Relaxed structures from a DFT study of a free-standing 0.37 nm thick (101) film of CuAl2 (I4/mcm); 6 atomic layers, both faces Al-terminated and cut 0.34 Å above the next Cu layer

They can include metastable forms, forms that only their symmetry keeps from distorting, and reference structures, such as a clean host or a free molecule. Many lattices were held, and may come from another functional.

A film (4 Al and 2 Cu atoms), relaxed in PBEsol:
6
Lattice="4.8699 0 0 1.1798 4.7248 0 0 0 17.6" pbc="T T F"
Al 2.962 0.635 7.627
Cu 0.518 0.412 7.821
Al 5.436 2.931 8.178
Al 2.973 3.636 9.422
Cu 1.842 1.431 9.779
Al 4.268 1.207 9.973

A film (4 Al and 2 Cu atoms), relaxed in r2SCAN:
6
Lattice="4.8699 0 0 1.1798 4.7248 0 0 0 17.6" pbc="T T F"
Al 2.959 0.578 7.656
Cu 0.515 0.408 7.819
Al 5.45 2.93 8.184
Al 2.959 3.637 9.416
Cu 1.845 1.435 9.781
Al 4.27 1.264 9.944
